Relaxed crystal structures

BiSbTeSe2 (R3m), relaxed in optB86b-vdW:
{"group": "R3m", "cell": {"a": 4.193, "c": 29.395}, "sites": [["Bi", "3a", 0, 0, 0], ["Sb", "3a", 0, 0, 0.2064], ["Te", "3a", 0, 0, 0.8135], ["Se", "3a", 0, 0, 0.3871], ["Se", "3a", 0, 0, 0.6026]]}

Sb2Se3 (R-3m), relaxed in optB86b-vdW:
{"group": "R-3m", "cell": {"a": 4.055, "c": 28.536}, "sites": [["Sb", "6c", 0, 0, 0.3993], ["Se", "3a", 0, 0, 0], ["Se", "6c", 0, 0, 0.2125]]}

BiSbTe2S (R3m), relaxed in optB86b-vdW:
{"group": "R3m", "cell": {"a": 4.219, "c": 29.902}, "sites": [["Bi", "3a", 0, 0, 0], ["Sb", "3a", 0, 0, 0.2195], ["Te", "3a", 0, 0, 0.3943], ["Te", "3a", 0, 0, 0.828], ["S", "3a", 0, 0, 0.6084]]}

Sb2TeS2 (R3m), relaxed in optB86b-vdW:
{"group": "R3m", "cell": {"a": 4.04, "c": 28.405}, "sites": [["Sb", "3a", 0, 0, 0], ["Sb", "3a", 0, 0, 0.2104], ["Te", "3a", 0, 0, 0.3972], ["S", "3a", 0, 0, 0.6037], ["S", "3a", 0, 0, 0.8281]]}

Sb4Te3Se3 (R3m), relaxed in optB86b-vdW:
{"group": "R3m", "cell": {"a": 4.178, "c": 59.293}, "sites": [["Te", "3a", 0, 0, 0], ["Sb", "3a", 0, 0, 0.6966], ["Se", "3a", 0, 0, 0.3935], ["Sb", "3a", 0, 0, 0.0911], ["Te", "3a", 0, 0, 0.7875], ["Se", "3a", 0, 0, 0.5003], ["Sb", "3a", 0, 0, 0.1923], ["Se", "3a", 0, 0, 0.8895], ["Sb", "3a", 0, 0, 0.5869], ["Te", "3a", 0, 0, 0.2835]]}

BiSbTe3 (R3m), relaxed in optB86b-vdW:
{"group": "R3m", "cell": {"a": 4.36, "c": 30.686}, "sites": [["Bi", "3a", 0, 0, 0], ["Sb", "3a", 0, 0, 0.2021], ["Te", "3a", 0, 0, 0.391], ["Te", "3a", 0, 0, 0.5994], ["Te", "3a", 0, 0, 0.8139]]}
